Relaxed crystal structures

GaWCl8 (Cmcm), relaxed in r2SCAN+U+rVV10:
{"group": "Cmcm", "cell": {"a": 7.619, "b": 16.899, "c": 8.176}, "sites": [["Ga", "4c", 0, 0.1811, 0.25], ["W", "4c", 0, 0.3868, 0.25], ["Cl", "8f", 0, 0.1161, 0.0277], ["Cl", "8f", 0, 0.3671, 0.524], ["Cl", "8g", 0.2211, 0.2717, 0.25], ["Cl", "8g", 0.217, 0.4776, 0.25]]}

WBrCl2 (C2/m), relaxed in r2SCAN+U+rVV10:
{"group": "C2/m", "cell": {"a": 6.206, "b": 11.035, "c": 6.288, "beta": 107.21}, "sites": [["W", "4g", 0, 0.169, 0], ["Br", "4i", 0.2394, 0, 0.2532], ["Cl", "8j", 0.2434, 0.3256, 0.235]]}

BeWCl5 (C2/m), relaxed in r2SCAN+U+rVV10:
{"group": "C2/m", "cell": {"a": 18.169, "b": 7.026, "c": 9.316, "beta": 142.32}, "sites": [["W", "4e", 0.25, 0.25, 0], ["Be", "4i", -0.0371, 0, 0.0755], ["Cl", "8j", -0.0595, 0.2411, 0.1566], ["Cl", "4i", 0.1334, 0, 0.2589], ["Cl", "4i", -0.174, 0, 0.28], ["Cl", "4i", -0.3387, 0, -0.2898]]}

CsWCl4 (P4/mmm), relaxed in r2SCAN+U+rVV10:
{"group": "P4/mmm", "cell": {"a": 4.881, "c": 8.044}, "sites": [["W", "1a", 0, 0, 0], ["Cs", "1d", 0.5, 0.5, 0.5], ["Cl", "2f", 0, 0.5, 0], ["Cl", "2g", 0, 0, 0.3035]]}

WICl2 (C2), relaxed in r2SCAN+U+rVV10:
{"group": "C2", "cell": {"a": 11.39, "b": 6.374, "c": 7.041, "beta": 121.93}, "sites": [["W", "4c", 0.0918, 0, 0.2786], ["I", "4c", 0.1635, -0.1892, -0.0015], ["Cl", "2a", 0, 0.2892, 0], ["Cl", "2b", 0, 0.1701, 0.5], ["Cl", "4c", 0.324, 0.1777, 0.4845]]}

WTcCl7 (C2/m), relaxed in r2SCAN+U+rVV10:
{"group": "C2/m", "cell": {"a": 6.098, "b": 24.686, "c": 6.134, "beta": 108.98}, "sites": [["W", "4g", 0, 0.0719, 0], ["Tc", "4g", 0, 0.3518, 0], ["Cl", "4i", 0.2355, 0, 0.2467], ["Cl", "8j", 0.2561, 0.1424, 0.2363], ["Cl", "8j", 0.7417, 0.0748, 0.2356], ["Cl", "8j", 0.7258, 0.2099, 0.2395]]}

WTcCl7 (C2/m), relaxed in r2SCAN+U+rVV10:
{"group": "C2/m", "cell": {"a": 6.162, "b": 24.984, "c": 6.108, "beta": 109.24}, "sites": [["W", "4g", 0, 0.073, 0], ["Tc", "4g", 0, 0.3503, 0], ["Cl", "4i", 0.2277, 0, 0.2417], ["Cl", "8j", 0.2564, 0.1428, 0.2346], ["Cl", "8j", 0.7421, 0.0769, 0.2337], ["Cl", "8j", 0.7242, 0.2103, 0.2428]]}
